Relaxed structures from a DFT study of gaseous Ru(acac)2(CO); name: bis(acetylacetonato)(carbonyl)ruthenium

They can include metastable forms and fragments. An ion may have rearranged or come apart. Learned potentials proposed many of the starting structures.

The cation of Ru(acac)2(CO) (11 C, 14 H, 5 O and 1 Ru atoms, charge +1, doublet), relaxed in ωB97X-D3(BJ):
31
pbc="F F F"
Ru -0.212 -0.201 -0.097
C -3.173 2.702 0.861
C -2.22 1.568 1.083
O -1.711 1.071 0.007
C -1.962 1.069 2.367
C -1.291 -0.136 2.62
C -1.286 -0.758 3.982
O -0.682 -0.819 1.711
H -2.662 3.503 0.305
H -4.005 2.349 0.232
H -3.57 3.098 1.804
H -2.448 1.563 3.208
H -1.805 -0.136 4.722
H -0.246 -0.927 4.3
H -1.774 -1.743 3.925
C 1.102 0.576 -4.072
C 1.079 -0.07 -2.721
O 0.044 0.211 -2.004
C 2.091 -0.95 -2.313
C 2.006 -1.772 -1.181
C 2.987 -2.879 -0.944
O 1.071 -1.679 -0.298
H 2.007 0.321 -4.636
H 1.03 1.668 -3.954
H 0.214 0.25 -4.636
H 2.921 -1.117 -2.999
H 3.765 -2.913 -1.715
H 3.448 -2.749 0.048
H 2.444 -3.837 -0.927
C 1.032 0.996 0.481
O 1.806 1.74 0.844

The anion of Ru(acac)2(CO) (11 C, 14 H, 5 O and 1 Ru atoms, charge -1, doublet), relaxed in ωB97X-D3(BJ):
31
pbc="F F F"
Ru -0.898 0.31 -1.317
C 0.055 -3.851 -2.228
C -0.354 -2.633 -1.415
O -0.481 -1.576 -2.085
C -0.555 -2.795 -0.022
C -0.964 -1.787 0.878
C -1.149 -2.159 2.342
O -1.202 -0.583 0.6
H -0.679 -4.01 -3.034
H 0.131 -4.763 -1.619
H 1.028 -3.65 -2.704
H -0.391 -3.793 0.388
H -0.471 -1.541 2.951
H -0.952 -3.222 2.543
H -2.179 -1.914 2.646
C 3.058 1.488 0.628
C 1.597 1.469 0.18
O 1.271 0.508 -0.546
C 0.768 2.535 0.636
C -0.602 2.754 0.378
C -1.257 3.962 1.035
O -1.389 2.078 -0.34
H 3.277 0.548 1.16
H 3.302 2.341 1.279
H 3.701 1.518 -0.266
H 1.251 3.271 1.282
H -0.554 4.559 1.633
H -1.703 4.597 0.253
H -2.077 3.611 1.681
C -0.819 1.102 -2.937
O -0.762 1.628 -3.983
